Tetragonal NaAgSc2Te4 from first principles

This crystal was derived from NaLiSc2Te4 (P4/mmm; itself a randomly generated crystal) by replacing Li by Ag.

We optimised the atoms and lattice with plane-wave PBE in our DFT code, keeping the symmetry. For comparison we relaxed it with the machine-learned potential PET-OMAD-S and PBEsol (VASP).

Computing times, on virtual CPUs of a shared Intel Xeon (Granite Rapids) server
Method | k-points | One run
PBE (our DFT code) | 6×6×6 | 1.7 min on 1 CPU
PBEsol (VASP) | 6×6×6 | not given
r2SCAN (our DFT code) | 6×6×6 | 2.1 min on 1 CPU
PET-OMAD-S | n/a | under 1 s on 1 CPU
One run is the wall time to compute the 8-atom cell from scratch, at fixed geometry with those k-points, plus any analysis of its bands, orbitals and charges, which differs between methods.

The density of states is a broadened average over interpolated bands, and can be 20% or more from the value at the Fermi level itself.

The crystal is tetragonal (P4/mmm). Its primitive cell in POSCAR format:
NaAgSc2Te4
1.0
6.0123 0 0
0 6.0123 0
0 0 5.9433
Ag Na Sc Te
1 1 2 4
Direct
0 0 0.5
0.5 0.5 0.5
0.5 0 0
0 0.5 0
0.5 0.5 0
0 0.5 0.5
0.5 0 0.5
0 0 0

At 0 K, PBE finds it unstable, with imaginary vibration at the zone centre (down to 49i cm⁻¹).

Property | PBE | PET-OMAD-S | PBEsol
Formation energy (eV/atom) | −0.824 | −0.835 | −0.822
Volume per atom (Å³) | 26.85 | 25.62 | 25.57
Bulk modulus (GPa) | 51 | 55 | n/a
Density of states at E_F (states/eV per atom) | 0.27 | n/a | 0.27
Shear modulus (GPa) | 24 | 25 | n/a
Debye temperature from elasticity (K) | 227 | 233 | n/a
Highest phonon at Γ (cm⁻¹) | 226 | 244 | n/a

It has no band gap in PBE, and the states at the Fermi level are mainly Sc d and Te p.